Relaxed point defects in CaNiO3 (P6322)

Each is one defect in a periodic cell, named by the atoms that it adds and removes. Nearby atoms may have rearranged, and its site needn't be the most stable one. Unless it was free, the lattice is the bulk crystal's, which may come from another functional.

One O vacancy (Ca16Ni16O47), relaxed in r2SCAN+U:
79
Lattice="-10.7799 0 0 5.3899 -9.3357 0 -8.0849 14.0035 9.6936" pbc="T T T"
O -0.626 -8.132 0.012
O -3.207 -5.924 0.004
O -1.097 -4.66 0.011
O -3.239 -3.455 0.013
O -5.993 -1.246 0.01
O -3.845 -0.002 0.011
Ca -5.211 -6.245 1.224
Ca 0.168 -6.243 1.201
Ni -7.902 -4.709 1.176
Ni -2.517 -4.68 1.224
Ca -2.506 -1.552 1.226
Ni -10.653 -0.024 1.212
Ni -5.266 -0.02 1.22
Ca -7.879 -1.689 1.358
O -3.94 -4.691 2.431
O 1.46 -4.663 2.384
O -7.129 -3.513 2.391
O -1.826 -3.445 2.434
O -9.9 -1.272 2.401
O -4.537 -1.248 2.415
O -6.674 -0.037 2.443
O -9.891 1.201 2.405
O -4.552 1.21 2.426
O -12.62 3.374 2.38
O -7.19 3.435 2.44
O -1.333 -0.048 2.528
Ca 0.179 -3.135 3.634
Ni -10.611 -0.034 3.623
Ni -5.24 -0.023 3.642
Ca -7.942 1.548 3.641
Ca -2.536 1.53 3.641
Ni -13.286 4.629 3.595
Ni -7.918 4.66 3.648
Ca -5.207 -3.139 3.656
O -0.517 -1.26 4.847
O -9.17 -0.035 4.831
O -3.816 -0.003 4.847
O -11.299 1.202 4.837
O -3.26 3.441 4.803
O -11.87 4.601 4.806
O -13.956 5.899 4.777
O -5.922 -1.256 4.867
O -5.955 1.203 4.852
O -8.625 3.429 4.86
O -6.511 4.68 4.867
O -8.638 5.888 4.859
Ni -10.589 -0.024 6.041
Ca -5.238 3.111 6.041
Ni -13.31 4.658 6.01
Ca -7.885 7.78 6.026
Ni -5.223 -0.002 6.064
Ca -10.632 3.078 6.055
Ni -7.933 4.663 6.074
Ca -13.312 7.753 6.056
O -4.029 4.727 7.105
O -12.631 3.404 7.23
O -12.557 5.873 7.233
O -6.626 9.33 7.248
O -9.872 1.202 7.253
O -4.533 1.243 7.277
O -7.224 3.439 7.288
O -9.37 4.649 7.274
O -7.252 5.901 7.301
O -15.292 8.076 7.261
O -9.849 8.135 7.266
O -12.024 9.306 7.287
Ca -10.579 6.319 8.333
Ni -13.35 4.651 8.421
Ni -7.961 4.657 8.496
Ca -5.198 6.186 8.461
Ni -15.989 9.315 8.457
Ni -10.601 9.339 8.493
Ca -13.308 10.88 8.492
Ca -7.906 10.87 8.456
O -13.887 5.902 9.663
O -5.945 8.091 9.661
O -14.568 9.281 9.664
O -16.676 10.564 9.673
O -8.539 12.747 9.666
